Relaxed point defects in Ir2TeS3 (Pnma)

Each is one defect in a periodic cell, named by the atoms that it adds and removes. Nearby atoms may have rearranged, and its site needn't be the most stable one. Unless it was free, the lattice is the bulk crystal's, which may come from another functional.

One Te vacancy (Ir32S48Te15), relaxed in r2SCAN+rVV10:
95
Lattice="0 7.3925 -5.8786 0 -14.785 0 -20.8983 0 0" pbc="T T T"
Ir -4.156 -6.468 -5.868
Ir -4.151 -2.772 -5.872
Ir -4.155 0.924 -5.871
Ir -4.151 4.621 -5.872
Ir -11.967 -4.583 -5.501
Ir -11.967 6.431 -5.501
Ir -11.907 -0.862 -5.428
Ir -11.907 2.71 -5.428
S -2.686 -4.621 -5.332
S -2.685 -0.923 -5.334
S -2.685 2.771 -5.334
S -2.686 6.47 -5.332
Te -7.588 -4.618 -5.217
Te -7.569 -0.925 -5.211
S -15.293 0.924 -5.243
Te -7.569 2.773 -5.211
Te -7.588 6.466 -5.217
S -15.455 -6.468 -5.129
S -15.45 -2.755 -5.112
S -15.45 4.603 -5.112
S -10.679 -6.468 -4.59
S -10.704 -2.719 -4.627
S -10.704 4.567 -4.627
S -10.607 0.924 -4.55
S -0.203 -6.468 -4.233
S -0.206 -2.769 -4.237
S -0.202 0.924 -4.234
S -0.206 4.617 -4.237
S -5.016 -6.468 -3.688
S -5.013 -2.771 -3.688
S -5.015 0.924 -3.687
S -5.013 4.619 -3.688
Te -17.999 -8.325 -3.603
Te -17.999 -4.612 -3.603
Te -17.99 -0.916 -3.616
Te -17.99 2.764 -3.616
S -13.182 -8.263 -3.485
S -13.182 -4.674 -3.485
S -13.128 -0.903 -3.466
S -13.128 2.752 -3.466
Ir -1.513 -8.317 -3.292
Ir -1.513 -4.62 -3.292
Ir -1.516 -0.923 -3.292
Ir -1.516 2.771 -3.292
Ir -14.633 -6.468 -3.045
Ir -14.563 -10.16 -2.933
Ir -6.324 -8.318 -2.937
Ir -6.324 -4.619 -2.937
Ir -14.563 -2.777 -2.933
Ir -6.321 -0.924 -2.932
Ir -14.569 0.924 -2.945
Ir -6.321 2.773 -2.932
Ir -19.372 -10.173 -2.586
Ir -19.366 -6.468 -2.583
Ir -19.372 -2.764 -2.586
Ir -19.369 0.924 -2.579
S -7.792 -10.162 -2.397
S -7.785 -6.468 -2.413
S -7.792 -2.775 -2.397
S -7.785 0.924 -2.403
Te -2.879 -10.165 -2.262
Te -2.879 -6.468 -2.26
Te -2.879 -2.771 -2.262
Te -2.882 0.924 -2.259
S -15.87 -12.016 -2.191
S -15.868 -8.3 -2.172
S -15.868 -4.637 -2.172
S -15.87 -0.921 -2.191
S -20.682 -12.015 -1.641
S -20.677 -8.318 -1.643
S -20.677 -4.619 -1.643
S -20.682 -0.921 -1.641
S -10.273 -11.999 -1.305
S -10.285 -8.266 -1.292
S -10.285 -4.67 -1.292
S -10.273 -0.938 -1.305
S -5.454 -12.011 -0.753
S -5.45 -8.32 -0.759
S -5.45 -4.617 -0.759
S -5.454 -0.926 -0.753
Te -13.324 -13.861 -0.669
Te -13.331 -10.061 -0.633
Te -13.331 -2.876 -0.633
S -18.2 -13.861 -0.543
S -18.206 -10.173 -0.547
S -18.182 -6.468 -0.543
S -18.206 -2.764 -0.547
Ir -8.96 -13.861 -0.37
Ir -8.974 -10.153 -0.356
Ir -8.926 -6.468 -0.364
Ir -8.974 -2.783 -0.356
Ir -16.733 -12.012 -0.006
Ir -16.745 -8.309 -0.003
Ir -16.745 -4.628 -0.003
Ir -16.733 -0.925 -0.006
